Relaxed structures: amorphous In56Zn36Ge8 oxide

A learned potential made each cell by melting and quenching, and DFT then relaxed it at 0 K.

A cell of the glass, with its volume free (Ge3In24O57Zn15), relaxed in r2SCAN+rVV10:
99
Lattice="10.8134 0 0 0 10.8134 0 0 0 10.8134" pbc="T T T"
O 3.645 1.17 0.281
Zn 0.614 5.825 0.355
In 3.583 6.75 0.43
O 10.162 1.919 0.497
O 8.216 10.17 0.528
O 7.757 4.574 0.829
In 6.394 9.059 0.807
In 2.924 3.044 0.96
O 9.781 6.493 1.243
In 3.104 10.139 1.346
O 1.708 7.245 1.42
In 10.103 0.033 1.496
O 4.402 8.462 1.498
O 1.245 4.325 1.558
Zn 7.419 1.5 1.8
O 7.047 7.461 1.975
O 1.329 0.154 2.114
In 10.467 3.039 2.206
Zn 0.007 7.883 2.245
O 4.041 5.718 2.251
In 8.096 5.63 2.546
O 6.585 10.238 2.764
O 3.186 2.624 2.936
Zn 5.268 7.026 2.945
O 9.019 1.354 2.952
In 2.095 5.75 2.99
O 9.728 9.333 2.978
O 5.949 1.996 3.072
O 9.436 4.327 3.449
O 3.766 10.7 3.407
O 6.294 5.123 3.649
Ge 5.43 0.426 3.666
In 4.725 3.772 3.73
In 7.814 8.646 3.666
In 1.987 1.097 3.913
O 0.777 7.052 3.914
O 0.486 2.531 4.073
O 8.644 6.767 4.291
Zn 9.741 10.682 4.506
O 6.046 7.807 4.554
O 2.925 4.806 4.652
Zn 10.303 5.906 4.878
In 9.319 2.901 5.002
O 0.847 10.374 5.157
O 5.527 0.08 5.443
In 6.991 6.015 5.415
In 1.437 8.43 5.447
O 5.036 2.994 5.631
O 3.371 7.859 5.582
O 8.413 9.445 5.596
Zn 1.598 3.757 5.711
Zn 4.972 8.891 5.707
O 9.372 1.109 6.027
O 2.111 1.85 6.068
O 7.809 4.04 6.097
O 10.547 4.36 6.097
Zn 3.629 5.988 6.051
O 0.058 7.171 6.397
In 4.1 1.509 6.621
Zn 0.442 0.838 6.714
O 5.396 5.699 6.826
Zn 9.258 8.169 6.791
In 7.357 10.71 6.882
O 8.111 6.653 7.165
In 6.137 3.651 7.317
O 2.286 5.115 7.253
O 5.837 8.938 7.465
In 9.113 4.692 7.67
O 6.601 1.564 7.884
O 1.9 8.541 7.984
In 1.001 6.563 8.145
O 3.762 0.266 8.191
In 6.349 6.996 8.318
O 4.467 2.885 8.393
O 9.396 2.836 8.547
O 0.722 0.368 8.584
O 10.107 8.597 8.558
O 8.426 10.619 8.712
In 4.018 9.074 8.779
In 3.162 4.377 8.976
O 7.062 4.937 9.008
O 10.233 5.605 9.242
Ge 0.852 9.487 9.18
Zn 8.164 1.66 9.372
Zn 2.413 0.987 9.464
O 4.621 7.176 9.47
In 5.278 1.173 9.642
Zn 0.042 2.603 9.646
O 1.889 2.877 9.819
Ge 8.91 9.355 9.841
O 2.085 5.987 9.878
O 7.735 7.934 9.901
O 5.388 9.999 10.142
O 2.376 9.655 10.201
In 8.536 6.04 10.41
Zn 6.211 3.999 10.691
O 10.574 9.486 10.696
O 6.827 2.045 10.801
O 4.306 4.36 10.785

A cell of the glass, with its volume free (Ge4In24O60Zn16), relaxed in r2SCAN+rVV10:
104
Lattice="10.9477 0 0 0 10.9477 0 0 0 10.9477" pbc="T T T"
In 3.683 2.552 0.015
Ge 6.994 0.972 0.105
O 7.842 2.525 0.142
O 0.137 8.487 0.295
O 4.994 4.086 0.426
Zn 0.95 4.544 0.393
In 8.926 6.413 0.528
O 2.994 6.836 0.553
In 0.997 0.745 0.811
O 10.892 2.801 0.91
O 5.532 1.28 1.024
In 9.48 9.652 1.047
In 6.532 8.668 1.173
Zn 3.889 10.438 1.229
O 0.01 6 1.341
O 7.659 10.707 1.269
In 6.816 3.945 1.406
O 2.924 1.257 1.617
O 2.46 4.119 1.56
In 4.135 5.489 1.738
In 1.435 7.568 1.734
O 8.701 4.842 2.014
O 5.58 7.109 2.192
O 8.603 7.846 2.161
O 10.778 10.703 2.315
In 9.549 3.009 2.472
O 2.763 9.049 2.501
O 5.378 9.843 2.623
O 7.571 2.464 2.937
In 6.537 0.59 3.062
O 5.746 4.624 3.126
Zn 1.511 4.147 3.188
In 9.818 6.404 3.279
Zn 3.456 1.856 3.408
Zn 6.7 6.352 3.629
O 0.453 7.773 3.572
In 4.427 8.25 3.693
O 3.396 6.213 3.766
Zn 9.759 0.328 3.95
O 10.481 2.204 4.112
O 0.157 4.945 4.212
In 1.649 9.484 4.265
O 7.972 10.605 4.296
O 5.215 1.656 4.351
O 2.908 3.497 4.425
O 2.582 0.528 4.532
O 8.249 5.678 4.509
In 6.46 3.4 4.674
Ge 3.53 5.004 5.101
O 6.081 7.716 5.075
O 0.127 10.602 5.193
O 3.615 9.165 5.4
In 10.057 3.622 5.644
Zn 4.237 0.23 5.728
Zn 0.807 6.323 5.653
O 5.152 4.883 5.834
O 8.069 2.987 5.9
In 7.162 9.478 5.851
In 1.349 1.177 6.077
O 1.129 8.17 6.144
Zn 8.557 6.267 6.257
O 2.467 5.555 6.388
O 8.75 8.208 6.473
O 6.021 0.146 6.72
O 10.26 5.475 6.699
In 10.474 9.372 6.699
In 5.564 6.759 6.934
O 0.516 2.801 6.95
Zn 2.832 8.303 7.046
O 9.115 0.116 7.25
O 3.163 1.219 7.216
In 7.653 1.526 7.383
O 7.348 6.023 7.816
O 6.382 8.63 7.8
Zn 4.429 2.447 8.001
O 1.034 10.857 7.951
O 6.244 2.884 8.062
O 3.992 6.989 8.228
O 3.485 9.671 8.323
Zn 1.574 3.071 8.533
Zn 10.316 4.856 8.508
Zn 2.699 5.513 8.492
In 8.134 7.922 8.659
O 10.061 9 8.748
In 5.482 10.294 8.749
Zn 10.225 0.138 8.831
O 9.107 3.344 8.776
O 1.633 7.484 8.949
Ge 2.569 0.224 8.982
O 3.412 3.741 8.984
In 7.227 4.301 9.097
O 7.192 0.381 9.423
O 1.016 4.734 9.441
O 4.244 0.972 9.518
O 9.785 6.546 9.496
Ge 0.101 7.828 9.619
O 1.767 1.687 9.904
In 3.378 8.245 10.011
Zn 9.688 2.396 10.345
O 2.319 10.19 10.615
O 10.07 0.443 10.658
O 8.062 8.371 10.677
O 5.072 9.305 10.727
O 7.254 5.432 10.763

A cell of the glass, with its volume free (Ge3In24O57Zn15), relaxed in r2SCAN+rVV10:
99
Lattice="10.8485 0 0 0 10.8485 0 0 0 10.8485" pbc="T T T"
In 10.103 0.754 0.157
O 9.628 9.53 0.186
O 8.15 6.723 0.268
In 3.592 7.865 0.355
O 1.592 4.713 0.542
O 5.979 1.569 0.617
In 7.136 10.658 0.621
O 7.549 4.225 1
O 1.149 10.562 1.035
O 0.304 2.351 1.063
O 1.43 7.512 1.212
In 3.658 4.376 1.312
Ge 8.343 5.69 1.648
O 8.483 1.002 1.73
In 0.012 8.901 1.826
In 2.159 1.289 1.851
O 4.033 6.289 1.874
In 6.943 2.573 2.21
In 0.645 4.034 2.327
O 3.546 8.914 2.258
O 6.301 9.731 2.436
O 9.842 5.4 2.508
O 4.196 0.846 2.637
O 2.621 3.2 2.658
O 7.293 6.331 2.884
O 9.094 9.02 2.9
O 5.272 3.767 2.978
Ge 4.653 10.034 2.985
In 2.468 7.084 3.07
Zn 7.393 8.272 3.379
In 8.706 0.137 3.608
O 1.109 8.532 3.761
O 10.652 3.078 4.044
O 1.323 5.485 4.003
In 5.728 5.599 4.046
O 2.006 1.083 4.112
O 7.669 2.079 4.15
In 3.989 2.393 4.122
Zn 2.057 10.023 4.537
In 10.173 5.578 4.647
O 10.389 0.214 4.748
O 3.869 6.52 4.657
O 4.147 9.798 4.72
Ge 0.463 1.676 4.82
O 6.422 7.503 5.009
O 7.508 10.114 5.032
O 9.514 7.35 5.488
Zn 8.173 3.348 5.597
Zn 4.687 8.035 5.618
Zn 0.389 8.109 5.575
O 5.124 1.569 5.691
O 6.543 4.499 5.696
O 3.171 3.364 5.816
Zn 6.968 0.913 5.893
In 2.702 5.357 5.945
O 9.684 4.446 6.283
In 7.938 8.524 6.276
O 1.515 9.492 6.324
O 0.766 1.711 6.57
Zn 5.152 3.398 6.784
O 1.236 6.558 6.781
In 4.318 10.761 6.767
O 8.373 1.909 7.048
Zn 6.465 5.808 7.215
O 4.457 5.297 7.325
O 4.024 8.651 7.308
Zn 2.365 2.513 7.437
O 6.247 10.309 7.432
In 0.23 10.393 7.648
Zn 10.21 2.259 7.757
O 9.194 9.519 7.782
O 7.158 7.497 7.908
In 10.71 5.247 7.957
Zn 2.236 7.972 7.988
O 3.298 1 8.208
O 5.88 2.433 8.321
O 1.806 4.083 8.442
Zn 7.814 10.828 8.429
O 7.377 4.898 8.694
In 5.536 8.69 8.834
In 7.853 2.955 8.954
Zn 3.47 5.192 9.005
O 1.231 9.231 9.045
O 10.002 3.599 9.12
O 0.384 1.059 9.17
O 10.384 6.723 9.321
O 2.633 6.817 9.561
In 8.902 8.143 9.608
O 8.328 1.154 9.858
In 4.686 2.035 9.901
O 7.19 9.416 9.891
In 2.301 10.746 9.902
Zn 1.003 3.184 10.147
O 5.273 7.137 10.187
O 4.113 9.703 10.211
O 4.652 4.205 10.357
In 6.425 5.522 10.367
Zn 0.972 6.415 10.549
O 2.812 1.85 10.748

A cell of the glass, with its volume free (Ge3In24O58Zn16), relaxed in r2SCAN+rVV10:
101
Lattice="10.9065 0 0 0 10.9065 0 0 0 10.9065" pbc="T T T"
In 9.458 0.087 0.107
Zn 4.737 8.092 0.153
Zn 9.954 6.36 0.429
O 8.1 9.453 0.546
In 7.945 3.636 0.648
In 4.48 4.649 0.766
O 1.601 3.508 0.938
O 1.489 8.819 0.898
O 0.873 6.098 1.049
O 8.706 1.768 1.087
O 3.688 6.67 1.068
Zn 7.098 7.037 1.349
O 5.757 0.871 1.433
Zn 6.462 9.957 1.424
Ge 2.084 7.263 1.451
O 4.541 9.211 1.819
O 2.268 0.895 1.879
O 8.848 6.627 2.027
O 10.207 10.5 2.035
O 5.839 5.884 2.254
O 4.045 3.769 2.622
In 1.18 9.928 2.61
In 4.049 0.233 2.697
O 7.515 3.647 2.721
Zn 9.716 1.371 2.793
O 6.938 8.627 2.801
In 9.042 8.738 2.786
Zn 6.93 1.659 2.882
In 2.001 3.013 2.853
In 4.675 7.402 3.166
O 2.456 7.53 3.167
Zn 5.784 4.329 3.467
Zn 8.359 5.399 3.539
O 0.007 8.428 3.598
O 8.226 0.439 3.716
O 0.201 2.177 3.877
O 5.538 0.538 4.058
O 2.437 10.364 4.208
O 1.55 4.605 4.305
In 0.914 6.609 4.4
O 3.025 2.153 4.719
O 9.894 5.723 4.749
In 6.869 9.802 4.704
O 4.223 6.099 4.862
O 5.132 8.577 4.915
O 8.581 8.598 4.996
Zn 10.444 3.811 5.06
In 3.488 4.222 5.126
O 7.116 5.767 5.141
O 5.508 3.348 5.161
In 1.388 0.985 5.283
Zn 8.787 1.084 5.504
O 8.704 2.983 5.554
Zn 10.529 9.009 5.606
In 3.16 8.951 5.673
In 5.023 1.403 5.899
O 1.393 7.973 5.889
O 10.476 0.045 6.005
O 7.062 0.302 6.312
In 8.611 6.777 6.266
In 5.515 6.888 6.341
In 7.094 3.955 6.45
O 3.835 10.761 6.667
O 0.23 4.075 6.908
O 3.174 3.735 7.202
O 10.014 7.891 7.202
O 1.432 1.486 7.331
O 4.001 7.936 7.374
Ge 1.567 3.218 7.623
O 5.652 5.192 7.616
O 5.955 2.368 7.735
O 7.098 7.634 7.673
O 8.364 5.132 7.794
In 10.715 0.323 8.166
In 7.399 0.888 8.277
O 9.204 1.977 8.477
In 4.273 9.863 8.469
In 9.83 3.944 8.645
Ge 0.062 7.779 8.645
O 0.884 9.347 8.554
In 4.687 3.762 8.78
Zn 3.084 6.879 8.755
Zn 6.891 5.875 9.04
O 1.151 6.442 8.95
O 8.887 10.384 8.953
O 1.081 3.356 9.305
In 7.8 8.664 9.422
O 6.05 10.565 9.397
O 3.494 5.238 9.773
O 3.416 8.517 9.811
O 3.249 0.3 9.865
O 9.699 7.664 9.901
O 0.444 0.521 10.23
Zn 1.878 9.806 10.19
O 4.123 2.724 10.519
O 6.337 4.405 10.451
Zn 1.592 4.946 10.462
O 6.456 7.342 10.452
Zn 4.987 0.981 10.57
O 9.443 4.634 10.571
In 2.057 1.846 10.731

A cell of the glass, with its volume free (Ge3In24O57Zn15), relaxed in r2SCAN+rVV10:
99
Lattice="10.9052 0 0 0 10.9052 0 0 0 10.9052" pbc="T T T"
Zn 8.096 1.054 0.204
Zn 5.52 3.331 0.195
In 2.561 1.511 0.351
O 1.005 8.309 0.428
In 10.822 3.366 0.453
O 7.958 7.623 0.54
O 9.155 10.276 0.639
O 3.419 6.175 0.729
In 3.114 8.414 0.996
In 0.34 10.259 0.99
Zn 5.513 0.55 1.137
O 5.294 8.197 1.079
O 4.339 2.167 1.404
O 10.338 6.415 1.498
O 0.969 2.063 1.647
O 6.351 4.448 1.552
O 2.452 10.495 1.559
In 6.485 6.482 1.676
O 7.282 1.383 1.986
Zn 8.656 8.85 1.995
O 9.406 3.909 2.097
Zn 0.66 7.625 2.378
Zn 3.311 6.002 2.7
O 10.452 9.214 2.739
Ge 9.591 5.542 2.799
In 7.493 3.306 2.894
O 2.498 7.83 2.908
O 5.082 10.547 2.891
Zn 5.47 8.654 3.035
O 8.042 6.272 3.227
Zn 4.233 2.742 3.297
Zn 1.537 2.853 3.252
O 5.121 6.726 3.394
O 7.375 9.031 3.461
O 2.878 4.351 3.603
In 3.048 10.428 3.563
In 6.964 0.29 3.805
O 2.872 1.548 4.119
O 10.705 5.738 4.14
O 5.96 2.436 4.164
Zn 10.317 10.045 4.498
O 8.886 0.655 4.593
O 1.359 10.139 4.821
O 0.564 3.005 4.917
O 8.297 3.839 4.862
Zn 7.862 7.865 4.973
O 3.905 9.5 5.329
In 1.525 4.999 5.375
In 4.675 6.328 5.395
O 2.693 6.725 5.546
In 1.55 1.206 5.731
In 9.587 2.433 5.739
Zn 9.395 5.289 5.66
O 6.58 10.58 5.843
Zn 2.137 8.56 5.87
O 9.358 8.973 5.863
In 6.27 3.038 6.144
O 5.898 7.85 6.192
O 8.271 6.603 6.407
Ge 5.3 9.514 6.387
O 10.571 0.748 6.599
O 5.707 5.008 6.567
In 8.539 10.759 6.715
O 0.061 5.852 6.827
O 2.318 3.939 7.012
O 7.87 2.073 7.075
Zn 9.917 7.569 7.124
O 5.072 2.013 7.446
O 2.108 1.149 7.659
O 1.582 9 7.656
O 10.193 3.179 7.771
In 6.768 6.384 7.879
O 4.883 9.971 8.018
In 3.372 2.74 8.358
In 0.812 4.541 8.378
O 7.168 8.34 8.64
In 0.003 1.256 8.708
In 2.828 10.405 8.68
O 9.048 10.902 8.687
In 8.344 3.179 8.886
Zn 5.764 0.958 8.982
O 2.27 6.046 9.055
O 10.031 7.798 9.099
O 7.91 5.199 9.204
O 5.145 6.625 9.325
In 1.27 7.851 9.333
O 3.898 1.026 9.761
O 1.507 2.865 9.798
O 4.208 4.048 9.838
In 5.486 8.712 9.848
In 8.548 9.28 9.814
O 3.352 8.764 9.893
O 6.81 2.312 10.046
Ge 3.756 5.735 9.962
O 1.115 0.092 10.085
O 10.7 4.981 10.139
O 9.562 2.118 10.315
In 9.239 6.318 10.439
O 6.392 10.559 10.499
